Triclinic Ag4Ga4Se7S from first principles

This crystal was derived from AgGaS2 (Pna21; itself a constructed crystal) by replacing 87.5% of the S by Se in an ordered pattern.

Method
HSE06: hybrid DFT (our DFT code), gave the structure
r2SCAN: meta-GGA DFT (our DFT code), relaxed for itself
SevenNet-0: machine-learned potential, relaxed for itself

Computing times, on virtual CPUs of a shared AMD EPYC server
Method | k-points | One run
HSE06 (our DFT code) | 4×4×4 | 3.1 min on 8 CPUs
r2SCAN (our DFT code) | 4×4×4 | 2.4 min on 2 CPUs
LAK (VASP) | 4×4×4 | not given
r2SCANh (VASP) | 2×2×3 | not given
SevenNet-0 | n/a | under 1 s on 1 CPU
One run is the wall time to compute the 16-atom cell from scratch, at fixed geometry with those k-points, plus any analysis of its bands, orbitals and charges, which differs between methods.

The formation energy's elemental references include the S8 molecule.

Structure
Triclinic, P1 (No. 1), with a = 6.750 Å, b = 6.999 Å, c = 8.390 Å, α = 90.0°, β = 89.6°, γ = 89.8°
Se (0.351, 0.942, 0.614), (0.852, 0.063, 0.388), (0.349, 0.443, 0.889), (0.389, 0.898, 0.138), (0.890, 0.099, 0.869), (0.889, 0.600, 0.639), (0.388, 0.402, 0.359)
S (0.845, 0.556, 0.106)
Ga (0.991, 0.933, 0.629), (0.493, 0.070, 0.373), (0.502, 0.569, 0.125), (0.989, 0.433, 0.879)
Ag (0.996, 0.890, 0.130), (0.498, 0.093, 0.877), (0.498, 0.590, 0.621), (0.994, 0.419, 0.364)

Stability
At 0 K, PBEsol in our DFT code finds no imaginary vibration at the zone centre.

Properties
Property | HSE06 | r2SCAN | SevenNet-0
Band gap (eV) | 1.59 | 1.04 | n/a
Formation energy (eV/atom) | −0.584 | −0.552 | −0.471
Volume per atom (Å³) | 24.77 | 24.50 | 25.40
Bulk modulus (GPa) | n/a | n/a | 47

In HSE06 the gap is direct. PBEsol in our DFT code disagrees on the band gap, giving 0.44 eV. Local-orbital PBEsol+D3 in the program GPAW disagrees on the band gap, giving 0.45 eV.